Relaxed surfaces of Sc2InS (P63/mmc)

Miller indices refer to the conventional cell with roughly a = 3.6 Å, c = 14.9 Å. A slab's termination, or an adsorbate's site, needn't be the most stable one. Unless it was free, the lattice is the bulk crystal's, which may come from another functional.

A (10-10) slab (8 In, 8 S and 16 Sc atoms), relaxed in r2SCAN+rVV10:
32
Lattice="3.5638 0 0 0 15.0714 0 0 0 28.2743" pbc="T T F"
In 1.782 3.768 8.085
Sc 0 1.442 8.689
Sc 0 6.094 8.689
S 1.782 7.766 9.344
S 1.782 14.841 9.344
Sc 0 9.073 10.608
Sc 0 13.534 10.608
In 0 3.768 10.737
Sc 1.782 1.405 11.492
Sc 1.782 6.131 11.492
In 1.782 11.304 11.665
S 0 7.55 12.588
S 0 15.057 12.588
In 1.782 3.768 13.613
Sc 1.782 8.996 13.65
Sc 1.782 13.611 13.65
Sc 0 1.46 14.624
Sc 0 6.076 14.624
In 0 11.304 14.661
S 1.782 0.014 15.686
S 1.782 7.522 15.686
In 0 3.768 16.609
Sc 0 8.94 16.782
Sc 0 13.667 16.782
In 1.782 11.304 17.537
Sc 1.782 1.537 17.666
Sc 1.782 5.998 17.666
S 0 0.23 18.93
S 0 7.305 18.93
Sc 1.782 8.978 19.585
Sc 1.782 13.63 19.585
In 0 11.304 20.19

A (20-21) slab (14 In, 14 S and 28 Sc atoms), relaxed in r2SCAN+rVV10 with the first 24 atoms held:
56
Lattice="3.5638 0 0 1.7819 30.3005 0 0 0 27.7154" pbc="T T F"
Sc 1.782 5.504 11.777
In 3.564 18.322 12.055
S 1.782 29.672 12.183
In 1.782 10.721 12.311
Sc 3.564 23.539 12.59
Sc 1.782 15.938 12.845
S 3.564 6.868 12.951
Sc 3.564 28.098 13.056
Sc 1.782 20.497 13.312
In 1.782 3.015 13.591
S 3.564 14.364 13.719
In 1.782 25.714 13.846
Sc 1.782 8.232 14.125
Sc 3.564 0.63 14.381
S 3.564 21.861 14.486
Sc 1.782 12.791 14.592
Sc 3.564 5.19 14.847
In 1.782 18.008 15.126
S 3.564 29.357 15.254
In 3.564 10.406 15.382
Sc 1.782 23.225 15.66
Sc 3.564 15.623 15.916
S 1.782 6.553 16.021
Sc 1.782 27.784 16.127
In 1.782 3.548 8.061
Sc 3.564 1.19 8.424
Sc 3.564 5.781 8.933
S 3.564 29.766 8.923
In 1.782 18.56 9.367
S 1.782 7.35 9.771
Sc 3.564 16.218 9.925
Sc 1.782 28.356 10.065
Sc 3.564 20.767 10.344
S 1.782 14.538 10.505
In 3.564 3.281 10.708
In 3.564 25.994 10.951
Sc 3.564 8.565 11.115
Sc 1.782 0.874 11.221
S 1.782 22.237 11.301
Sc 3.564 13.078 11.59
Sc 3.564 20.171 16.329
In 3.564 2.725 16.614
In 3.564 25.419 16.756
S 1.782 14.163 16.961
Sc 3.564 7.859 17.254
Sc 1.782 0.366 17.379
Sc 3.564 12.489 17.525
S 1.782 21.382 17.672
Sc 1.782 4.881 17.884
In 1.782 10.19 18.203
Sc 3.564 22.938 18.522
S 1.782 29.212 18.459
Sc 3.564 27.51 18.98
S 3.564 6.047 19.264
In 1.782 25.157 19.424
Sc 1.782 7.695 19.859

A (10-11) slab (16 In, 16 S and 32 Sc atoms), relaxed in r2SCAN+rVV10:
64
Lattice="7.1277 0 0 1.7819 15.3842 0 0 0 26.9945" pbc="T T F"
S 7.125 7.669 7.433
In 1.78 3.334 8.227
In 5.348 3.332 8.236
Sc 3.564 0.944 8.407
Sc 7.128 0.937 8.395
S 3.565 14.578 8.762
S 7.127 14.572 8.752
Sc 1.754 8.682 8.864
Sc 5.374 8.686 8.869
Sc 7.128 5.661 9
Sc 3.563 5.579 9.159
Sc 1.783 13.045 9.742
Sc 5.345 13.039 9.737
In 3.559 10.664 10.297
In 7.134 10.633 10.379
S 1.758 6.755 10.461
S 5.369 6.756 10.461
In 3.561 2.856 10.826
In 7.131 2.872 10.801
Sc 1.782 0.395 11.18
Sc 5.346 0.396 11.177
Sc 3.564 7.99 11.745
Sc 7.127 7.959 11.831
S 1.78 14.169 11.973
S 5.347 14.163 11.964
Sc 1.778 4.89 12.181
Sc 5.349 4.889 12.179
Sc 3.563 12.532 12.712
Sc 7.128 12.535 12.729
In 1.795 10.072 13.195
In 5.333 10.073 13.194
S 7.127 6.118 13.519
S 3.564 6.171 13.475
In 1.769 2.216 13.799
In 5.358 2.216 13.801
Sc 1.782 15.14 14.283
Sc 5.346 15.138 14.266
Sc 1.785 7.398 14.814
Sc 5.342 7.4 14.816
S 3.565 13.504 15.021
S 7.126 13.509 15.03
Sc 3.564 4.329 15.164
Sc 7.128 4.299 15.249
Sc 1.782 11.894 15.814
Sc 5.346 11.892 15.817
In 3.561 9.416 16.194
In 7.13 9.433 16.168
S 1.806 5.533 16.533
S 5.322 5.532 16.534
In 3.558 1.655 16.615
In 7.133 1.625 16.697
Sc 3.563 14.627 17.252
Sc 7.129 14.633 17.257
Sc 7.128 6.71 17.835
Sc 3.564 6.628 17.995
Sc 1.809 3.607 18.13
Sc 5.317 3.603 18.126
S 1.781 13.094 18.233
S 5.346 13.101 18.242
Sc 7.128 11.345 18.587
Sc 3.563 11.352 18.6
In 1.784 8.955 18.768
In 5.344 8.956 18.758
S 3.566 4.619 19.561

A (10-12) slab (8 In, 8 S and 16 Sc atoms), relaxed in r2SCAN+rVV10:
32
Lattice="3.5638 0 0 0 16.2865 0 0 0 26.1574" pbc="T T F"
Sc 1.782 8.064 7.781
S 0 13.772 8.556
Sc 1.782 15.551 8.56
S 1.782 5.811 8.682
In 0 1.616 8.878
Sc 1.782 12.087 9.237
In 0 9.686 9.421
Sc 1.782 3.694 10.087
Sc 0 6.736 10.282
Sc 0 14.508 11.166
In 1.782 0.691 11.327
S 0 4.635 11.638
S 1.782 12.783 11.631
In 1.782 8.523 12.112
Sc 0 11.05 12.093
Sc 0 2.491 12.97
Sc 1.782 5.607 13.187
In 0 15.862 14.045
Sc 1.782 13.335 14.065
S 1.782 3.464 14.519
S 0 11.602 14.526
In 0 7.407 14.83
Sc 1.782 9.877 14.992
Sc 1.782 1.362 15.875
Sc 0 4.404 16.07
In 1.782 14.698 16.736
Sc 0 12.297 16.921
In 1.782 6.482 17.279
S 0 2.287 17.475
Sc 0 8.834 17.597
S 1.782 10.613 17.602
Sc 0 0.035 18.376
